Relaxed structures: C2/m Ga2O3(100) on Fd-3m C(111)

3 cells of Ga2O3(100) on 10 of C(111), with [011] along [2-31]; the film is strained by +4.9% and −1.2% in the plane and −2.0% along its normal. The learned potential PET-MAD placed the film on the substrate, for up to three pairs of terminations. DFT then relaxed up to 6 Å on each side of the interface, with the rest of the substrate held and the rest of the film rigid, and the same atoms of each slab alone.

The slab of Fd-3m C(111) alone (140 C and 10 H atoms), relaxed in r2SCAN+rVV10:
150
Lattice="-1.2582 6.5379 0 -7.5494 -4.3586 0 0 0 28" pbc="T T F"
H -7.548 -1.453 7.019
H -5.031 -1.453 7.019
H -6.289 0.726 7.019
H -3.773 0.726 7.019
H -1.257 0.726 7.019
H -7.548 2.905 7.019
H -5.031 2.905 7.019
H -2.515 2.905 7.019
H -3.773 5.085 7.019
H -1.257 5.085 7.019
C -6.291 -3.633 8.119
C -7.549 -1.453 8.119
C -5.032 -1.453 8.119
C -2.516 -1.453 8.119
C -6.291 0.726 8.119
C -3.774 0.726 8.119
C -1.258 0.726 8.119
C -5.032 2.905 8.119
C -2.516 2.905 8.119
C -1.258 5.085 8.119
C -7.549 -2.906 8.603
C -6.29 -0.727 8.603
C -3.774 -0.727 8.603
C -7.549 1.452 8.603
C -5.032 1.452 8.603
C -2.516 1.452 8.603
C -6.29 3.632 8.603
C -3.774 3.632 8.603
C -1.258 3.631 8.603
C -2.516 5.811 8.603
C -7.549 -2.906 10.145
C -5.033 -2.906 10.145
C -6.291 -0.727 10.145
C -3.775 -0.727 10.145
C -1.258 -0.727 10.145
C -7.549 1.453 10.145
C -5.033 1.453 10.145
C -2.516 1.453 10.145
C -3.775 3.632 10.145
C -1.258 3.632 10.145
C -6.291 -2.18 10.657
C -3.774 -2.18 10.657
C -7.549 0 10.657
C -5.033 -0.001 10.657
C -2.516 0 10.657
C -6.291 2.179 10.657
C -3.774 2.179 10.657
C -1.258 2.179 10.657
C -2.516 4.358 10.657
C -1.258 6.537 10.657
C -6.291 -2.179 12.195
C -3.775 -2.179 12.195
C -7.549 0 12.195
C -5.033 0 12.195
C -2.517 0 12.195
C 0 0 12.195
C -6.291 2.179 12.195
C -3.775 2.179 12.195
C -1.258 2.179 12.195
C -2.517 4.359 12.195
C -6.291 -3.632 12.709
C -7.549 -1.453 12.709
C -5.033 -1.453 12.709
C -2.517 -1.453 12.709
C -6.291 0.726 12.709
C -3.775 0.726 12.709
C -1.258 0.726 12.709
C -5.033 2.906 12.709
C -2.517 2.906 12.709
C -1.258 5.085 12.709
C -6.291 -3.632 14.25
C -7.549 -1.453 14.25
C -5.033 -1.453 14.25
C -2.517 -1.453 14.25
C -6.291 0.726 14.25
C -3.775 0.726 14.25
C -1.258 0.726 14.25
C -5.033 2.906 14.25
C -2.517 2.906 14.25
C -1.258 5.085 14.25
C -7.549 -2.906 14.763
C -5.033 -2.906 14.763
C -6.291 -0.726 14.763
C -3.775 -0.726 14.763
C -1.258 -0.726 14.763
C -7.549 1.453 14.763
C -5.033 1.453 14.763
C -2.516 1.453 14.763
C -3.775 3.632 14.763
C -1.258 3.632 14.763
C -7.549 -2.906 16.304
C -5.033 -2.906 16.304
C -6.291 -0.726 16.304
C -3.775 -0.726 16.304
C -1.258 -0.726 16.304
C -7.549 1.453 16.304
C -5.033 1.453 16.304
C -2.516 1.453 16.304
C -3.775 3.632 16.304
C -1.258 3.632 16.304
C -6.291 -2.179 16.818
C -3.775 -2.179 16.818
C -7.549 0 16.818
C -5.033 0 16.818
C -2.517 0 16.818
C 0 0 16.818
C -6.291 2.179 16.818
C -3.775 2.179 16.818
C -1.258 2.179 16.818
C -2.517 4.359 16.818
C -6.287 -2.179 18.375
C -7.546 0 18.376
C -5.03 0.002 18.375
C -2.515 -0.007 18.375
C -8.804 2.179 18.376
C -6.285 2.18 18.376
C -3.77 2.181 18.376
C -1.255 2.176 18.374
C -5.032 4.358 18.374
C -2.512 4.356 18.375
C -7.547 -1.454 18.857
C -5.03 -1.451 18.858
C -6.288 0.728 18.859
C -3.77 0.727 18.856
C -1.258 0.723 18.857
C -7.544 2.906 18.858
C -5.027 2.908 18.859
C -2.51 2.904 18.861
C -3.771 5.079 18.859
C -1.255 5.085 18.858
C -7.542 -1.455 20.546
C -5.026 -1.452 20.546
C -6.279 0.727 20.546
C -3.764 0.723 20.547
C -1.248 0.722 20.547
C -7.54 2.904 20.546
C -5.025 2.906 20.547
C -2.509 2.902 20.547
C -3.766 5.085 20.546
C -1.246 5.083 20.546
C -7.539 -2.907 20.811
C -6.284 -0.726 20.811
C -3.766 -0.729 20.813
C -2.506 1.45 20.813
C -7.538 1.452 20.811
C -5.02 1.454 20.811
C -6.283 3.633 20.811
C -3.766 3.632 20.811
C -1.251 3.63 20.811
C -2.504 5.807 20.812

The strained slab of C2/m Ga2O3(100) alone (48 Ga and 72 O atoms), relaxed in r2SCAN+rVV10:
120
Lattice="-1.2582 6.5379 0 -7.5494 -4.3586 0 0 0 34.56" pbc="T T F"
O -5.755 -2.843 6.601
O -1.862 -0.233 6.584
O -4.798 0.493 6.584
O -7.734 1.22 6.584
O -1.141 2.242 6.601
O -4.077 2.969 6.601
Ga -7.583 -3.72 6.851
Ga -2.969 1.366 6.851
Ga -5.905 2.092 6.851
Ga -5.279 -1.17 7.368
Ga -8.215 -0.443 7.368
Ga -3.602 4.642 7.369
O -3.809 -1.523 8.432
O -6.745 -0.797 8.432
O -2.132 4.288 8.432
O -7.579 -3.743 8.734
O -2.965 1.342 8.735
O -5.901 2.068 8.734
Ga -1.488 1.01 9.756
Ga -4.424 1.737 9.756
Ga -7.36 2.463 9.756
Ga -3.854 -1.629 10.367
Ga -6.79 -0.903 10.367
Ga -2.176 4.183 10.367
O -5.636 -2.456 10.509
O -1.023 2.63 10.509
O -3.958 3.356 10.509
O -1.973 -0.617 10.559
O -4.909 0.109 10.559
O -7.844 0.835 10.559
O -3.795 -1.44 12.357
O -6.73 -0.713 12.357
O -0.109 0.436 12.436
O -3.045 1.163 12.436
O -5.98 1.889 12.436
O -2.117 4.372 12.357
Ga -1.897 -0.411 12.523
Ga -4.833 0.316 12.523
Ga -7.769 1.042 12.523
Ga -7.2 -2.312 13.25
Ga -2.586 2.773 13.25
Ga -5.522 3.499 13.25
O -5.717 -2.623 14.295
O -1.104 2.462 14.295
O -4.04 3.189 14.295
O -1.94 -0.534 14.437
O -4.876 0.192 14.437
O -7.812 0.918 14.437
Ga -3.394 -0.119 15.483
Ga -6.33 0.607 15.483
Ga -1.716 5.692 15.483
Ga -5.758 -2.748 16.209
Ga -1.145 2.337 16.209
Ga -4.081 3.063 16.209
O -7.546 -3.594 16.298
O -2.932 1.491 16.298
O -5.868 2.218 16.298
O -3.862 -1.721 16.374
O -6.798 -0.995 16.374
O -2.185 4.09 16.374
O -5.684 -2.535 18.181
O -1.07 2.55 18.181
O -4.006 3.276 18.181
Ga -3.786 -1.506 18.347
Ga -6.722 -0.78 18.347
O -1.998 -0.659 18.26
O -4.934 0.067 18.26
O -7.87 0.794 18.26
Ga -2.108 4.306 18.347
Ga -1.539 0.951 19.074
Ga -4.475 1.677 19.074
Ga -7.411 2.404 19.074
O -7.606 -3.718 20.119
O -2.993 1.367 20.119
O -5.929 2.093 20.119
O -3.829 -1.63 20.262
O -6.765 -0.904 20.262
O -2.152 4.182 20.262
Ga -5.283 -1.215 21.307
Ga -8.219 -0.488 21.307
Ga -3.605 4.597 21.307
Ga -7.647 -3.844 22.033
Ga -3.034 1.242 22.033
Ga -5.97 1.968 22.033
O -1.885 -0.331 22.123
O -4.821 0.396 22.123
O -7.757 1.122 22.123
O -5.751 -2.817 22.198
O -1.138 2.268 22.198
O -4.074 2.995 22.198
O -7.574 -3.645 23.997
O -3.906 -1.804 24.047
O -6.842 -1.077 24.047
O -2.961 1.44 23.997
O -5.896 2.167 23.997
O -2.228 4.008 24.047
Ga -5.688 -2.628 24.197
Ga -1.075 2.457 24.197
Ga -4.011 3.183 24.197
Ga -3.443 -0.185 24.805
Ga -6.378 0.541 24.805
Ga -1.765 5.626 24.805
O -1.966 -0.517 25.826
O -4.902 0.209 25.826
O -7.838 0.936 25.826
O -5.738 -2.738 26.134
O -1.124 2.347 26.134
O -4.06 3.073 26.134
Ga -7.204 -2.368 27.197
Ga -2.59 2.717 27.197
Ga -5.526 3.443 27.197
Ga -1.965 -0.542 27.713
Ga -4.901 0.184 27.713
Ga -7.837 0.911 27.713
O -3.792 -1.421 27.97
O -6.728 -0.695 27.97
O -0.137 0.329 27.994
O -3.073 1.056 27.994
O -6.009 1.782 27.994
O -2.115 4.39 27.97
